Relaxed structures: Ga(010) on C-ended WC(0001) (tungsten carbide structure)

The metal film is strained to fit the substrate, and the learned potential PET-MAD placed it. DFT then relaxed the substrate's upper half and the film's two nearest planes, with the rest of the film rigid.

The strained film alone (60 Ga atoms), relaxed in r2SCAN+rVV10:
60
Lattice="-10.1734 -2.5173 0 2.9067 -10.0691 0 0 0 28.9016" pbc="T T F"
Ga -6.576 -7.555 12.893
Ga 1.149 -4.88 13.504
Ga 1.08 -7.426 14.088
Ga 0.301 -9.899 14.303
Ga -5.599 -9.406 14.308
Ga -4.873 -6.506 14.434
Ga -0.273 -3.131 14.825
Ga -8.598 -3.64 15.15
Ga -2.776 -2.256 15.327
Ga -4.437 -11.477 15.56
Ga -7.198 -10.917 15.626
Ga -1.97 -10.764 15.618
Ga -7.319 -7.745 15.671
Ga -2.597 -6.079 15.733
Ga -3.635 -8.574 15.758
Ga -1.01 -8.134 15.78
Ga -6.731 -5.188 15.797
Ga -4.365 -4.148 15.832
Ga 0.053 -5.602 15.857
Ga -0.792 -0.73 16.122
Ga -3.823 -11.701 18.109
Ga -7.71 -10.85 18.109
Ga -0.335 -8.68 18.109
Ga -7.021 -8.177 18.109
Ga -4.222 -7.829 18.109
Ga -3.533 -5.156 18.109
Ga -0.734 -4.808 18.109
Ga -7.419 -4.305 18.109
Ga -0.045 -2.135 18.109
Ga -3.931 -1.284 18.109
Ga 1.263 -10.442 19.534
Ga -5.422 -9.939 19.534
Ga -2.623 -9.591 19.534
Ga -1.934 -6.918 19.534
Ga 0.865 -6.57 19.534
Ga -8.619 -6.414 19.534
Ga -5.82 -6.067 19.534
Ga -5.131 -3.394 19.534
Ga -2.332 -3.046 19.534
Ga -9.018 -2.543 19.534
Ga -2.079 -10.19 21.891
Ga 0.72 -9.843 21.891
Ga -5.966 -9.339 21.891
Ga 1.409 -7.17 21.891
Ga -5.277 -6.666 21.891
Ga -2.478 -6.319 21.891
Ga -9.163 -5.815 21.891
Ga -1.789 -3.645 21.891
Ga -8.474 -3.142 21.891
Ga -5.675 -2.794 21.891
Ga -7.166 -11.449 23.316
Ga -4.367 -11.101 23.316
Ga -3.678 -8.428 23.316
Ga -0.879 -8.081 23.316
Ga -7.564 -7.577 23.316
Ga -0.19 -5.408 23.316
Ga -6.875 -4.904 23.316
Ga -4.076 -4.557 23.316
Ga -3.387 -1.883 23.316
Ga -0.588 -1.536 23.316

The substrate's slab alone (45 C and 45 W atoms), relaxed in r2SCAN+rVV10:
90
Lattice="-10.1734 -2.5173 0 2.9067 -10.0691 0 0 0 28.9016" pbc="T T F"
W -5.814 -10.07 5.5
W -2.907 -10.07 5.5
W 0 -10.07 5.5
W -7.267 -7.552 5.5
W -4.36 -7.552 5.5
W -1.453 -7.552 5.5
W 1.453 -7.552 5.5
W -8.72 -5.035 5.5
W -5.814 -5.035 5.5
W -2.907 -5.035 5.5
W 0 -5.035 5.5
W -7.267 -2.518 5.5
W -4.36 -2.518 5.5
W -1.454 -2.518 5.5
W 0 -0.001 5.5
C -7.267 -10.908 6.859
C -4.36 -10.908 6.859
C -1.453 -10.908 6.859
C -5.814 -8.391 6.859
C -2.907 -8.391 6.859
C 0 -8.391 6.859
C -7.267 -5.874 6.859
C -4.36 -5.874 6.859
C -1.454 -5.874 6.859
C 1.453 -5.874 6.859
C -8.72 -3.357 6.859
C -5.814 -3.357 6.859
C -2.907 -3.357 6.859
C 0 -3.357 6.859
C -1.454 -0.839 6.859
W -5.813 -10.069 8.296
W -2.907 -10.069 8.296
W 0 -10.069 8.296
W -7.267 -7.552 8.296
W -4.36 -7.552 8.296
W -1.453 -7.552 8.296
W 1.453 -7.552 8.296
W -8.72 -5.035 8.296
W -5.813 -5.035 8.296
W -2.907 -5.035 8.296
W 0 -5.035 8.296
W -7.267 -2.517 8.296
W -4.36 -2.517 8.296
W -1.453 -2.517 8.296
W 0 0 8.296
C -7.267 -10.908 9.668
C -4.36 -10.908 9.668
C -1.453 -10.908 9.668
C -5.813 -8.391 9.668
C -2.907 -8.391 9.668
C 0 -8.391 9.668
C -7.267 -5.874 9.668
C -4.36 -5.874 9.668
C -1.453 -5.874 9.668
C 1.454 -5.874 9.668
C -8.72 -3.357 9.668
C -5.813 -3.357 9.668
C -2.907 -3.357 9.668
C 0 -3.357 9.668
C -1.453 -0.839 9.668
W -5.815 -10.068 11.188
W -2.909 -10.068 11.188
W -0.002 -10.068 11.188
W 2.905 -10.068 11.188
W -7.269 -7.551 11.188
W -4.362 -7.551 11.188
W -1.455 -7.551 11.188
W 1.452 -7.551 11.188
W -8.722 -5.034 11.188
W -5.815 -5.034 11.188
W -2.908 -5.034 11.188
W -0.002 -5.034 11.188
W -7.268 -2.516 11.188
W -4.362 -2.516 11.188
W -1.455 -2.516 11.188
C -7.269 -10.907 12.274
C -4.362 -10.907 12.274
C -1.456 -10.907 12.274
C -5.816 -8.39 12.274
C -2.909 -8.39 12.274
C -0.002 -8.39 12.274
C -7.269 -5.872 12.274
C -4.362 -5.872 12.274
C -1.456 -5.872 12.274
C 1.451 -5.872 12.274
C -8.723 -3.355 12.274
C -5.816 -3.355 12.274
C -2.909 -3.355 12.274
C -0.002 -3.355 12.274
C -1.456 -0.838 12.274

The strained film alone (60 Ga atoms), relaxed in r2SCAN+rVV10:
60
Lattice="-10.1734 -2.5173 0 2.9067 -10.0691 0 0 0 28.9016" pbc="T T F"
Ga -6.656 -10.812 14.603
Ga -3.168 -7.792 14.603
Ga 0.32 -4.771 14.603
Ga -6.366 -4.268 14.603
Ga -2.878 -1.247 14.603
Ga 1.143 -9.081 15.473
Ga -5.543 -8.578 15.473
Ga -2.055 -5.557 15.473
Ga -8.74 -5.053 15.473
Ga -5.252 -2.033 15.473
Ga -1.598 -9.471 15.661
Ga -8.283 -8.968 15.661
Ga -4.795 -5.947 15.661
Ga -1.307 -2.926 15.661
Ga -7.992 -2.423 15.661
Ga -3.964 -10.268 16.795
Ga -0.476 -7.247 16.796
Ga -7.162 -6.744 16.796
Ga -3.674 -3.723 16.796
Ga -0.185 -0.702 16.796
Ga -1.625 -9.429 18.331
Ga 1.174 -9.082 18.331
Ga -8.311 -8.926 18.331
Ga -5.512 -8.578 18.331
Ga -4.823 -5.905 18.331
Ga -2.024 -5.558 18.331
Ga -8.709 -5.054 18.331
Ga -1.335 -2.884 18.331
Ga -8.02 -2.381 18.331
Ga -5.221 -2.033 18.331
Ga -6.712 -10.688 19.755
Ga -3.913 -10.34 19.755
Ga -3.224 -7.667 19.755
Ga -0.425 -7.32 19.755
Ga -7.11 -6.816 19.755
Ga 0.264 -4.646 19.755
Ga -6.421 -4.143 19.755
Ga -3.622 -3.795 19.755
Ga -2.933 -1.122 19.755
Ga -0.134 -0.775 19.755
Ga -3.369 -10.94 22.112
Ga -0.57 -10.592 22.112
Ga -7.256 -10.089 22.112
Ga 0.119 -7.919 22.112
Ga -6.567 -7.415 22.112
Ga -3.768 -7.068 22.112
Ga -3.079 -4.395 22.112
Ga -0.28 -4.047 22.112
Ga -9.764 -3.891 22.112
Ga -6.965 -3.544 22.112
Ga -5.657 -11.851 23.537
Ga 1.717 -9.681 23.537
Ga -4.968 -9.178 23.537
Ga -2.169 -8.83 23.537
Ga -1.48 -6.157 23.537
Ga 1.319 -5.809 23.537
Ga -8.165 -5.653 23.537
Ga -5.366 -5.306 23.537
Ga -4.677 -2.633 23.537
Ga -1.878 -2.285 23.537
